Relaxed structures: I41/a NbO2(100) on P63/mmc AgCoO2(10-12)

1 cell of NbO2(100) on 2 of AgCoO2(10-12), with [001] along [1-210]; the film is strained by −3.5% and −4.7% in the plane and +2.9% along its normal. The learned potential PET-MAD placed the film on the substrate, for up to three pairs of terminations. DFT then relaxed up to 6 Å on each side of the interface, with the rest of the substrate held and the rest of the film rigid, and the same atoms of each slab alone.

The interface (40 Ag, 40 Co, 64 Nb and 208 O atoms), relaxed in r2SCAN+rVV10:
352
Lattice="5.7059 0 0 0 13.2019 0 0 0 64.8" pbc="T T F"
O 2.852 5.287 6.785
O 5.704 5.287 6.785
Ag 1.423 1.484 7.408
Ag 4.276 1.484 7.408
O 1.427 10.242 7.466
O 4.28 10.242 7.466
Co 1.427 4.905 7.803
Co 4.28 4.905 7.803
Co 0.001 11.33 7.901
Co 2.854 11.33 7.901
Ag 1.425 8.275 8.099
Ag 4.278 8.275 8.099
O 1.428 12.577 8.192
O 4.28 12.577 8.192
O -0.001 4.294 8.971
O 2.852 4.294 8.971
O 1.427 6.349 8.97
O 4.28 6.349 8.97
Ag 2.851 2.329 9.675
Ag 5.704 2.329 9.675
O 0.001 11.214 9.732
O 2.854 11.214 9.732
Co 2.852 5.79 10.103
Co 5.705 5.79 10.103
Co 1.427 12.404 10.091
Co 4.279 12.404 10.091
Ag 2.851 9.218 10.44
Ag 5.704 9.218 10.44
O 0.001 0.386 10.487
O 2.854 0.386 10.487
O 1.427 5.228 11.216
O 4.28 5.228 11.216
O 0.001 7.298 11.264
O 2.854 7.298 11.264
Ag 1.425 3.263 11.981
Ag 4.278 3.263 11.981
O 1.428 12.142 11.979
O 4.281 12.142 11.979
Co 0 0.128 12.376
Co 2.853 0.128 12.376
Co 1.427 6.728 12.376
Co 4.279 6.728 12.376
O 1.427 1.325 12.78
O 4.279 1.325 12.78
Ag 1.427 10.183 12.758
Ag 4.279 10.183 12.758
O 0 6.148 13.498
O 2.853 6.148 13.498
O 1.427 8.234 13.544
O 4.279 8.234 13.544
Ag 0 4.199 14.285
Ag 2.853 4.199 14.285
O 0 13.057 14.262
O 2.853 13.057 14.262
Co 1.427 1.052 14.667
Co 4.279 1.052 14.667
Co 0 7.653 14.667
Co 2.853 7.653 14.667
Ag 0 11.108 15.049
Ag 2.853 11.108 15.049
O 0 2.25 15.072
O 2.853 2.25 15.072
O 1.427 7.072 15.789
O 4.279 7.072 15.789
O 0 9.159 15.835
O 2.853 9.159 15.835
O 1.427 0.78 16.553
O 4.279 0.78 16.553
Ag 1.427 5.123 16.576
Ag 4.279 5.123 16.576
Co 0 1.977 16.958
Co 2.853 1.977 16.958
Co 1.427 8.578 16.958
Co 4.279 8.578 16.958
Ag 1.427 12.033 17.34
Ag 4.279 12.033 17.34
O 1.427 3.174 17.363
O 4.279 3.174 17.363
O 0 7.997 18.081
O 2.853 7.997 18.081
O 1.427 10.084 18.126
O 4.279 10.084 18.126
O 0 1.704 18.844
O 2.853 1.704 18.844
Ag 0 6.048 18.867
Ag 2.853 6.048 18.867
Co 1.427 2.902 19.249
Co 4.279 2.902 19.249
Co 0 9.503 19.249
Co 2.853 9.503 19.249
Ag 0 12.957 19.631
Ag 2.853 12.957 19.631
O 0 4.099 19.654
O 2.853 4.099 19.654
O 1.427 8.922 20.372
O 4.279 8.922 20.372
O 0 11.008 20.418
O 2.853 11.008 20.418
O 1.427 2.629 21.135
O 4.279 2.629 21.135
Ag 1.427 6.973 21.158
Ag 4.279 6.973 21.158
Co 0 3.827 21.54
Co 2.853 3.827 21.54
Co 1.427 10.428 21.54
Co 4.279 10.428 21.54
Ag 1.427 0.68 21.922
Ag 4.279 0.68 21.922
O 1.427 5.024 21.945
O 4.279 5.024 21.945
O 0 9.847 22.663
O 2.853 9.847 22.663
O 1.427 11.933 22.709
O 4.279 11.933 22.709
O 0 3.554 23.426
O 2.853 3.554 23.426
Ag 0 7.898 23.449
Ag 2.853 7.898 23.449
Co 1.427 4.751 23.831
Co 4.279 4.751 23.831
Co 0 11.352 23.831
Co 2.853 11.352 23.831
Ag 2.853 1.573 24.186
Ag 5.705 1.573 24.186
O 2.86 5.95 24.226
O 5.699 5.95 24.225
O 1.426 10.764 24.959
O 4.279 10.762 24.956
O -0.001 12.826 25.011
O 2.852 12.826 25.01
O 1.428 4.52 25.692
O 4.281 4.512 25.698
Ag 1.427 8.848 25.782
Ag 4.282 8.849 25.824
Co 0.002 5.687 26.115
Co 2.856 5.687 26.115
Co 1.426 12.26 26.15
Co 4.278 12.261 26.148
Ag 1.426 2.568 26.381
Ag 4.279 2.572 26.391
O 1.429 6.878 26.453
O 4.282 6.869 26.59
O 1.425 0.619 27.138
O 4.277 0.628 27.141
O 2.855 11.759 27.325
O 5.701 11.761 27.326
O 2.877 5.326 27.989
O 5.693 5.326 27.988
Ag 2.857 9.776 28.158
Ag 5.701 9.782 28.17
Co 2.857 0.41 28.323
Co 5.697 0.408 28.322
Co 1.433 6.457 28.388
Co 4.286 6.491 28.408
Ag 0.021 3.094 28.662
Ag 2.831 3.095 28.662
O 0.079 7.666 28.99
O 2.787 7.665 28.997
O 1.423 0.264 29.592
O 4.274 0.323 29.674
O 4.287 10.3 30.43
O 4.274 3.53 30.52
Nb 1.429 7.423 30.529
O 1.441 9.735 30.468
O 1.43 3.689 30.584
O 0.115 5.848 31.126
O 2.729 5.844 31.145
Nb 1.429 0.456 31.454
Nb 4.277 0.419 31.57
O 2.928 8.2 31.744
O 5.622 8.207 31.719
O 0.037 12.174 31.674
O 2.806 12.175 31.698
O 0 1.811 31.772
O 2.849 1.815 31.79
Nb 5.64 3.953 31.849
Nb 0 10.216 31.823
Nb 2.914 10.216 31.773
Nb 2.917 3.945 31.868
Nb 4.277 6.756 31.921
O 4.294 10.191 33.221
O 4.296 3.573 33.327
O 1.415 3.86 33.278
O 1.424 10.183 33.266
O 1.42 0.264 33.558
O 1.421 6.739 33.593
O 4.271 0.25 33.685
O 4.297 6.669 33.75
Nb 0.111 0.136 35.057
Nb 2.717 0.331 35.066
Nb 2.682 6.748 35.115
Nb 0.19 6.922 35.111
O 2.99 8.682 35.092
O 5.703 2.09 35.207
O 2.838 2.245 35.225
O 5.666 8.836 35.184
O 2.935 11.588 35.188
Nb 1.308 3.595 35.331
O 2.919 4.848 35.296
O 5.578 5.014 35.299
Nb 1.565 10.114 35.309
O 5.696 11.433 35.26
Nb 4.378 3.517 35.582
Nb 4.195 10.137 35.597
O 4.274 0.256 36.555
O 4.28 6.858 36.557
O 1.395 0.238 36.715
O 1.455 6.844 36.715
O 1.454 3.577 37.3
O 1.394 10.173 37.3
O 4.28 3.56 37.459
O 4.279 10.163 37.457
Nb 4.164 0.284 38.421
Nb 4.392 6.881 38.421
Nb 1.56 0.265 38.711
O 5.679 1.586 38.72
O 2.925 1.768 38.741
O 5.617 5.38 38.719
O 2.889 5.569 38.712
Nb 1.29 6.875 38.711
O 2.881 8.187 38.717
O 5.617 8.371 38.748
O 2.95 11.98 38.717
O 5.665 12.168 38.711
Nb 0.146 3.473 38.94
Nb 2.707 3.689 38.94
Nb 2.703 10.075 38.941
Nb 0.142 10.289 38.939
O 4.285 3.581 40.346
O 4.266 10.189 40.347
O 1.435 3.571 40.467
O 1.415 10.167 40.467
O 4.291 0.249 40.59
O 4.265 6.844 40.591
O 1.434 0.235 40.713
O 1.415 6.84 40.714
Nb 5.565 0.129 42.116
Nb 3.007 0.342 42.119
Nb 2.989 6.73 42.118
Nb 5.548 6.946 42.117
O 0.081 2.048 42.319
O 2.823 2.228 42.337
Nb 4.413 3.543 42.348
O 2.817 4.849 42.347
O 0.09 5.038 42.338
O 2.787 8.651 42.318
O 0.023 8.831 42.336
Nb 4.143 10.158 42.349
O 2.744 11.642 42.34
O 0.04 11.451 42.351
Nb 1.312 3.536 42.636
Nb 1.539 10.131 42.636
O 1.428 0.257 43.602
O 1.421 6.857 43.599
O 4.308 0.243 43.759
O 4.248 6.839 43.76
O 4.247 3.572 44.344
O 4.307 10.178 44.344
O 1.426 3.562 44.501
O 1.427 10.161 44.503
Nb 1.539 0.28 45.466
Nb 1.311 6.885 45.465
Nb 4.143 0.275 45.755
O 0.028 1.586 45.761
O 2.764 1.77 45.792
O 0.097 5.379 45.761
O 2.812 5.567 45.755
Nb 4.413 6.866 45.755
O 2.826 8.187 45.764
O 0.072 8.368 45.786
O 2.764 11.981 45.764
O 0.036 12.17 45.757
Nb 5.556 3.474 45.985
Nb 2.995 3.688 45.984
Nb 2.999 10.074 45.984
Nb 5.56 10.29 45.984
O 1.413 3.588 47.392
O 1.432 10.182 47.391
O 4.268 3.566 47.512
O 4.288 10.172 47.512
O 1.412 0.244 47.636
O 1.438 6.85 47.634
O 4.268 0.239 47.759
O 4.287 6.836 47.757
Nb 0.137 0.129 49.163
Nb 2.695 0.345 49.162
Nb 2.712 6.73 49.161
Nb 0.154 6.943 49.164
O 5.64 2.05 49.363
O 2.876 2.23 49.381
Nb 1.29 3.557 49.393
O 2.893 4.85 49.395
O 5.597 5.041 49.385
O 2.934 8.649 49.364
O 5.676 8.829 49.381
Nb 1.56 10.145 49.393
O 5.67 11.45 49.391
O 2.943 11.639 49.383
Nb 4.392 3.53 49.68
Nb 4.165 10.137 49.68
O 4.274 0.256 50.644
O 4.28 6.858 50.647
O 1.395 0.238 50.805
O 1.455 6.844 50.803
O 1.454 3.577 51.389
O 1.394 10.173 51.389
O 4.28 3.56 51.547
O 4.279 10.163 51.546
Nb 4.218 0.206 52.509
Nb 4.339 6.807 52.509
Nb 1.525 0.28 52.758
Nb 1.325 6.885 52.758
Nb 0.162 3.439 52.941
Nb 2.7 3.55 52.948
Nb 2.687 10.041 52.94
Nb 0.147 10.147 52.949
O 5.656 5.423 52.974
O 2.869 5.533 52.98
O 2.904 12.023 52.977
O 5.692 12.133 52.975
O 5.613 1.498 53.139
O 2.946 8.098 53.146
O 3.018 1.606 53.188
O 5.536 8.206 53.192
O 4.295 3.655 54.378
O 4.263 10.256 54.378
O 1.419 3.626 54.539
O 1.429 10.226 54.538
O 1.466 0.096 55.189
O 1.377 6.697 55.184
O 4.349 6.562 55.392
O 4.207 13.169 55.368
Nb 4.281 3.545 56.203
Nb 4.279 10.142 56.202
Nb 1.411 3.496 56.394
Nb 1.429 10.092 56.393
Nb 0.08 0.121 56.455
Nb 2.745 6.725 56.452
O 5.64 2.12 56.609
O 2.914 8.72 56.597
O 2.901 2.164 56.695
O 5.65 8.762 56.717
Nb 2.949 0.137 56.958
O 2.864 4.767 56.999
Nb 5.58 6.737 56.986
O 5.685 11.367 57.006
O 5.673 4.698 57.139
O 2.875 11.299 57.121
O 1.363 0.275 57.932
O 1.48 6.873 57.937
O 4.372 0.269 58.021
O 4.165 6.871 58.047

The strained slab of I41/a NbO2(100) alone (64 Nb and 128 O atoms), relaxed in r2SCAN+rVV10:
192
Lattice="5.7059 0 0 0 13.2019 0 0 0 43.2" pbc="T T F"
O 1.546 10.138 7.339
O 4.226 10.141 7.338
O 1.494 3.546 8.126
O 4.217 3.533 8.078
O 2.924 12.444 8.193
O 0.015 12.498 8.175
Nb 0.033 10.57 8.287
Nb 2.893 10.328 8.78
O 5.699 5.615 9.098
O 5.705 8.554 9.07
Nb 5.665 3.448 9.166
O 2.89 5.718 9.187
O 2.892 8.418 9.156
Nb 1.552 0.096 9.364
O 0.018 1.512 9.394
O 2.896 1.573 9.351
Nb 4.23 0.067 9.534
Nb 2.833 3.759 9.538
Nb 1.318 7.063 9.463
Nb 4.416 7.065 9.643
O 1.443 11.028 9.843
O 4.335 11.002 9.857
O 4.344 3.665 10.695
O 1.425 3.629 10.808
O 1.451 0.169 11.305
O 1.467 6.956 11.298
O 4.259 0.179 11.429
O 4.308 6.951 11.463
O 0.018 8.928 12.623
O 2.893 8.937 12.687
O 5.621 11.467 12.695
O 5.619 2.193 12.771
O 5.683 4.976 12.772
Nb 0.161 0.221 12.891
Nb 2.707 0.266 12.889
O 2.912 2.252 12.933
O 2.875 4.905 12.885
Nb 2.722 6.914 12.931
Nb 0.204 6.953 12.943
O 2.991 11.492 12.851
Nb 1.339 3.563 13.138
Nb 1.425 10.257 13.209
Nb 4.354 3.604 13.402
Nb 4.325 10.151 13.422
O 4.3 0.294 14.37
O 4.306 6.896 14.373
O 1.421 0.276 14.531
O 1.481 6.883 14.53
O 1.479 3.616 15.115
O 1.419 10.211 15.115
O 4.305 3.599 15.274
O 4.305 10.201 15.272
Nb 4.19 0.322 16.236
Nb 4.418 6.92 16.237
Nb 1.586 0.304 16.526
O 5.705 1.624 16.535
O 5.642 5.418 16.534
O 2.914 5.608 16.528
Nb 1.316 6.914 16.526
O 2.906 8.226 16.532
O 2.976 12.018 16.532
O 5.691 12.206 16.526
O 2.95 1.806 16.557
O 5.643 8.409 16.563
Nb 0.172 3.512 16.755
Nb 2.733 3.727 16.755
Nb 2.728 10.113 16.756
Nb 0.168 10.327 16.754
O 4.311 3.619 18.162
O 4.292 10.227 18.162
O 1.461 3.61 18.282
O 1.44 10.206 18.282
O 4.316 0.287 18.405
O 4.29 6.883 18.407
O 1.46 0.273 18.528
O 1.44 6.878 18.53
Nb 5.59 0.168 19.932
Nb 3.032 0.381 19.935
Nb 3.015 6.768 19.933
Nb 5.574 6.985 19.933
O 0.106 2.086 20.134
O 2.813 8.689 20.134
O 2.849 2.266 20.152
Nb 4.439 3.582 20.163
O 2.842 4.888 20.162
O 0.116 5.077 20.154
O 0.049 8.869 20.151
Nb 4.169 10.196 20.164
O 0.066 11.489 20.166
O 2.769 11.68 20.155
Nb 1.337 3.575 20.451
Nb 1.565 10.17 20.451
O 1.453 0.296 21.417
O 1.447 6.895 21.415
O 4.334 0.282 21.574
O 4.274 6.877 21.575
O 4.272 3.61 22.16
O 4.332 10.216 22.159
O 1.452 3.6 22.317
O 1.452 10.2 22.318
Nb 1.565 0.319 23.281
Nb 1.337 6.923 23.28
Nb 4.169 0.313 23.57
O 0.053 1.625 23.577
O 2.79 1.808 23.607
O 0.123 5.417 23.577
O 2.838 5.605 23.57
Nb 4.439 6.904 23.57
O 2.852 8.225 23.58
O 0.097 8.407 23.601
O 2.789 12.019 23.579
O 0.061 12.209 23.572
Nb 5.582 3.512 23.8
Nb 3.02 3.726 23.799
Nb 3.025 10.113 23.799
Nb 5.586 10.328 23.8
O 1.439 3.627 25.207
O 1.458 10.22 25.206
O 4.293 3.604 25.327
O 4.314 10.21 25.327
O 1.464 6.888 25.45
O 1.437 0.282 25.451
O 4.293 0.278 25.574
O 4.313 6.874 25.573
Nb 0.162 0.167 26.978
Nb 2.721 0.384 26.977
Nb 2.738 6.769 26.976
Nb 0.179 6.982 26.979
O 5.665 2.088 27.178
O 2.902 2.268 27.196
Nb 1.316 3.595 27.209
O 2.919 4.888 27.21
O 5.622 5.079 27.2
O 2.959 8.687 27.179
O 5.702 8.867 27.197
Nb 1.586 10.183 27.208
O 5.695 11.488 27.206
O 2.969 11.678 27.198
Nb 4.418 3.569 27.495
Nb 4.19 10.176 27.495
O 4.3 0.294 28.459
O 4.306 6.896 28.462
O 1.421 0.276 28.62
O 1.481 6.883 28.619
O 1.479 3.616 29.204
O 1.419 10.211 29.204
O 4.305 3.599 29.363
O 4.305 10.201 29.361
Nb 4.244 0.245 30.324
Nb 4.364 6.845 30.324
Nb 1.551 0.319 30.573
Nb 1.351 6.923 30.574
Nb 0.188 3.478 30.757
Nb 2.726 3.589 30.763
O 5.682 5.461 30.789
O 2.895 5.572 30.795
Nb 2.713 10.079 30.756
Nb 0.173 10.186 30.764
O 2.93 12.061 30.792
O 0.012 12.171 30.79
O 5.638 1.536 30.955
O 3.044 1.644 31.004
O 2.972 8.136 30.962
O 5.562 8.244 31.007
O 4.321 3.694 32.193
O 4.289 10.294 32.193
O 1.445 3.664 32.354
O 1.455 10.264 32.354
O 1.492 0.134 33.005
O 1.402 6.735 32.999
O 4.232 0.006 33.184
O 4.375 6.601 33.207
Nb 4.307 3.583 34.018
Nb 4.305 10.18 34.017
Nb 1.436 3.534 34.209
Nb 1.455 10.13 34.208
Nb 0.106 0.159 34.27
Nb 2.77 6.763 34.267
O 5.666 2.159 34.424
O 2.94 8.758 34.412
O 2.927 2.203 34.51
O 5.675 8.8 34.532
Nb 2.974 0.175 34.773
O 2.89 4.806 34.814
Nb 5.606 6.775 34.801
O 0.005 11.405 34.821
O 2.901 11.337 34.937
O 5.699 4.736 34.955
O 1.389 0.313 35.747
O 4.397 0.307 35.836
O 1.505 6.911 35.752
O 4.191 6.909 35.862

The interface (40 Ag, 40 Co, 64 Nb and 208 O atoms), relaxed in r2SCAN+rVV10:
352
Lattice="5.7059 0 0 0 13.2019 0 0 0 67.2" pbc="T T F"
Ag 2.849 7.264 7.58
Ag 5.702 7.264 7.58
O 2.85 5.262 8.365
O 5.703 5.262 8.365
O 1.428 10.342 9.066
O 4.281 10.342 9.066
Co 1.425 4.895 9.453
Co 4.278 4.895 9.453
Co 0.001 11.423 9.545
Co 2.854 11.423 9.545
Ag 1.423 8.369 9.738
Ag 4.276 8.369 9.738
O 1.428 12.618 9.874
O 4.28 12.618 9.874
O 2.851 4.268 10.57
O 5.704 4.268 10.57
O 1.426 6.363 10.6
O 4.279 6.363 10.6
Ag 2.852 2.296 11.272
Ag 5.705 2.296 11.272
O 0.002 11.215 11.366
O 2.855 11.215 11.366
Co 2.851 5.788 11.725
Co 5.704 5.788 11.725
Co 1.427 12.405 11.729
Co 4.28 12.405 11.729
O 0.002 0.386 12.115
O 2.855 0.386 12.115
Ag 2.851 9.225 12.084
Ag 5.704 9.225 12.084
O 1.426 5.227 12.841
O 4.279 5.227 12.841
O 0.001 7.293 12.885
O 2.854 7.293 12.885
Ag 1.425 3.256 13.592
Ag 4.278 3.256 13.592
O 1.428 12.142 13.628
O 4.281 12.142 13.628
Co 0 0.128 14.006
Co 2.853 0.128 14.006
Co 1.427 6.728 14.006
Co 4.279 6.728 14.006
O 1.427 1.325 14.411
O 4.279 1.325 14.411
Ag 1.427 10.183 14.388
Ag 4.279 10.183 14.388
O 0 6.148 15.128
O 2.853 6.148 15.128
O 1.427 8.234 15.174
O 4.279 8.234 15.174
Ag 0 4.199 15.915
Ag 2.853 4.199 15.915
O 0 13.057 15.892
O 2.853 13.057 15.892
Co 1.427 1.052 16.297
Co 4.279 1.052 16.297
Co 0 7.653 16.297
Co 2.853 7.653 16.297
O 0 2.25 16.702
O 2.853 2.25 16.702
Ag 0 11.108 16.679
Ag 2.853 11.108 16.679
O 1.427 7.072 17.42
O 4.279 7.072 17.42
O 0 9.159 17.465
O 2.853 9.159 17.465
O 1.427 0.78 18.183
O 4.279 0.78 18.183
Ag 1.427 5.123 18.206
Ag 4.279 5.123 18.206
Co 0 1.977 18.588
Co 2.853 1.977 18.588
Co 1.427 8.578 18.588
Co 4.279 8.578 18.588
O 1.427 3.174 18.993
O 4.279 3.174 18.993
Ag 1.427 12.033 18.97
Ag 4.279 12.033 18.97
O 0 7.997 19.711
O 2.853 7.997 19.711
O 1.427 10.084 19.757
O 4.279 10.084 19.757
O 0 1.704 20.474
O 2.853 1.704 20.474
Ag 0 6.048 20.497
Ag 2.853 6.048 20.497
Co 1.427 2.902 20.879
Co 4.279 2.902 20.879
Co 0 9.503 20.879
Co 2.853 9.503 20.879
O 0 4.099 21.284
O 2.853 4.099 21.284
Ag 0 12.957 21.261
Ag 2.853 12.957 21.261
O 1.427 8.922 22.002
O 4.279 8.922 22.002
O 0 11.008 22.048
O 2.853 11.008 22.048
O 1.427 2.629 22.765
O 4.279 2.629 22.765
Ag 1.427 6.973 22.788
Ag 4.279 6.973 22.788
Co 0 3.827 23.17
Co 2.853 3.827 23.17
Co 1.427 10.428 23.17
Co 4.279 10.428 23.17
Ag 1.427 0.68 23.552
Ag 4.279 0.68 23.552
O 1.427 5.024 23.575
O 4.279 5.024 23.575
O 0 9.847 24.293
O 2.853 9.847 24.293
O 1.427 11.933 24.339
O 4.279 11.933 24.339
O 0 3.554 25.057
O 2.853 3.554 25.057
Ag 0 7.898 25.08
Ag 2.853 7.898 25.08
Co 1.427 4.751 25.462
Co 4.279 4.751 25.462
Co 0 11.352 25.462
Co 2.853 11.352 25.462
Ag 0.02 1.601 25.857
Ag 2.873 1.601 25.857
O 2.842 5.939 25.998
O 5.692 5.937 26.005
O 1.439 10.783 26.559
O 4.292 10.784 26.559
O 0.055 12.841 26.655
O 2.908 12.841 26.656
O 1.365 4.236 27.208
O 4.215 4.233 27.211
Ag 1.393 8.774 27.485
Ag 4.27 8.758 27.465
Co 1.498 12.24 27.758
Co 4.348 12.243 27.757
Co 2.776 5.218 27.886
Co 5.633 5.21 27.891
Ag 1.451 2.378 28.192
Ag 4.3 2.377 28.196
O 1.326 6.108 28.792
O 4.2 6.091 28.797
O 0.091 11.674 28.89
O 2.946 11.68 28.904
O 1.567 0.5 29.027
O 4.412 0.501 29.035
O 2.701 4.133 29.442
O 5.572 4.111 29.46
Ag 2.848 7.832 29.633
Ag 5.688 7.814 29.727
Ag 4.32 10.091 29.937
Ag 1.46 10.065 30.004
Co 0.139 13.08 30.063
Co 3.012 13.09 30.084
Co 1.259 4.981 30.295
Co 4.126 4.968 30.278
O 1.576 12.433 31.127
O 2.697 5.928 31.15
O 4.488 12.438 31.239
O 5.495 5.796 31.319
O 2.238 2.076 31.969
O 4.961 2.11 32.004
O 2.036 8.75 32.112
O 5.034 8.732 32.129
Nb 0.772 2.324 33.02
O 3.595 4.102 32.975
Nb 2.271 5.633 32.99
Nb 1.984 12.206 32.983
O 0.666 10.703 33.094
O 0.804 4.241 33.151
Nb 4.921 5.596 33.219
Nb 3.521 8.939 33.174
O 3.49 10.861 33.181
Nb 5.045 12.2 33.155
O 3.482 0.305 33.469
O 0.78 6.916 33.515
O 0.685 0.422 33.555
Nb 3.64 2.207 33.573
O 3.583 7.024 33.621
Nb 0.648 8.812 33.665
O 2.119 2.388 34.735
O 5.078 2.388 34.711
O 2.188 9.004 34.815
O 4.895 9.008 34.809
O 2.211 5.346 35.079
O 2.08 11.975 35.078
O 5.031 5.371 35.197
O 4.962 12.01 35.188
O 0.624 0.756 36.596
Nb 3.446 5.408 36.62
Nb 0.875 5.575 36.576
O 3.686 7.343 36.627
O 0.669 7.502 36.63
Nb 0.837 12.014 36.614
Nb 3.422 12.179 36.564
O 3.609 0.906 36.65
O 3.616 3.492 36.787
O 0.637 3.655 36.807
O 0.691 10.099 36.799
O 3.628 10.262 36.847
Nb 2.027 2.199 36.86
Nb 2.265 8.778 36.891
Nb 5.1 2.189 37.126
Nb 4.897 8.801 37.123
O 4.994 5.502 38.074
O 5.001 12.101 38.077
O 2.116 5.52 38.235
O 2.176 12.115 38.234
O 2.174 2.18 38.819
O 2.114 8.787 38.819
O 5 2.197 38.978
O 4.999 8.797 38.976
Nb 4.884 5.474 39.94
Nb 5.113 12.078 39.941
O 3.609 0.188 40.232
O 0.631 0.378 40.239
O 0.694 4.172 40.239
Nb 2.28 5.492 40.23
O 0.679 6.792 40.23
O 3.67 6.98 40.236
O 3.601 10.772 40.236
Nb 2.011 12.084 40.23
O 3.645 3.99 40.261
O 0.632 10.589 40.267
Nb 3.428 2.069 40.459
Nb 0.867 2.284 40.459
Nb 0.862 8.671 40.459
Nb 3.423 8.885 40.46
O 5.005 2.177 41.866
O 4.987 8.771 41.867
O 2.156 2.187 41.987
O 2.135 8.793 41.986
O 5.011 5.509 42.109
O 4.985 12.115 42.111
O 2.154 5.523 42.232
O 2.135 12.12 42.234
Nb 3.727 5.415 43.639
Nb 0.579 5.628 43.636
Nb 0.562 12.013 43.637
Nb 3.71 12.23 43.637
O 0.801 3.71 43.839
O 3.507 10.309 43.838
O 0.81 0.719 43.858
O 3.537 0.909 43.866
Nb 5.133 2.214 43.868
O 3.543 3.53 43.856
O 3.464 7.318 43.859
O 0.76 7.509 43.87
Nb 4.864 8.802 43.868
O 0.743 10.129 43.855
Nb 2.032 2.221 44.155
Nb 2.259 8.828 44.155
O 2.148 5.5 45.121
O 2.141 12.103 45.119
O 5.029 5.514 45.278
O 4.969 12.121 45.279
O 4.967 2.186 45.864
O 5.027 8.781 45.863
O 2.146 2.196 46.021
O 2.147 8.798 46.022
Nb 2.26 5.477 46.985
Nb 2.031 12.075 46.984
O 3.533 0.191 47.275
O 0.818 0.379 47.281
O 3.485 3.988 47.311
O 0.748 4.171 47.281
Nb 4.864 5.483 47.274
O 0.756 6.789 47.276
O 3.484 6.979 47.283
O 0.792 10.591 47.305
O 3.546 10.773 47.284
Nb 5.133 12.093 47.275
Nb 3.715 2.07 47.503
Nb 0.57 2.284 47.504
Nb 0.575 8.67 47.504
Nb 3.72 8.885 47.504
O 2.134 2.17 48.911
O 2.152 8.778 48.91
O 4.988 2.192 49.031
O 5.009 8.787 49.031
O 2.132 5.514 49.155
O 2.158 12.11 49.154
O 4.988 5.519 49.278
O 5.007 12.124 49.277
Nb 3.415 5.412 50.681
Nb 0.857 5.629 50.682
Nb 0.874 12.016 50.683
Nb 3.432 12.229 50.68
O 0.611 0.717 50.904
O 3.613 0.908 50.914
Nb 2.011 2.201 50.913
O 3.596 3.528 50.9
O 0.654 3.708 50.882
O 3.663 7.32 50.902
O 0.684 7.509 50.91
Nb 2.28 8.815 50.912
O 0.69 10.131 50.901
O 3.654 10.311 50.883
Nb 5.112 2.227 51.2
Nb 4.885 8.822 51.2
O 4.994 5.502 52.163
O 5.001 12.101 52.166
O 2.116 5.52 52.324
O 2.176 12.115 52.323
O 2.174 2.18 52.908
O 2.114 8.787 52.908
O 5 2.197 53.067
O 4.999 8.797 53.065
Nb 4.939 5.551 54.029
Nb 5.059 12.153 54.028
Nb 2.245 5.477 54.277
Nb 2.046 12.075 54.278
O 3.59 0.224 54.499
O 0.671 0.335 54.493
Nb 3.42 2.208 54.467
Nb 0.882 2.318 54.461
O 0.706 6.827 54.494
O 3.624 6.937 54.496
Nb 0.868 8.812 54.468
Nb 3.407 8.919 54.46
O 3.739 4.152 54.708
O 0.627 4.26 54.659
O 0.551 10.754 54.712
O 3.667 10.861 54.666
O 5.015 2.103 55.897
O 4.984 8.704 55.897
O 2.139 2.132 56.058
O 2.149 8.734 56.058
O 2.187 5.662 56.709
O 2.097 12.263 56.703
O 4.927 5.791 56.888
O 5.069 12.397 56.911
Nb 5.002 2.213 57.722
Nb 5 8.818 57.721
Nb 2.131 2.262 57.913
Nb 2.15 8.868 57.912
Nb 0.801 5.637 57.974
Nb 3.465 12.235 57.972
O 0.655 3.637 58.128
O 3.634 10.24 58.116
O 3.622 3.594 58.214
O 0.664 10.198 58.236
O 3.584 0.99 58.518
Nb 3.669 5.621 58.477
O 0.699 7.593 58.525
Nb 0.595 12.223 58.505
O 3.596 7.66 58.641
O 0.688 1.06 58.659
O 2.084 5.483 59.451
O 5.092 5.489 59.54
O 2.2 12.087 59.456
O 4.885 12.089 59.566
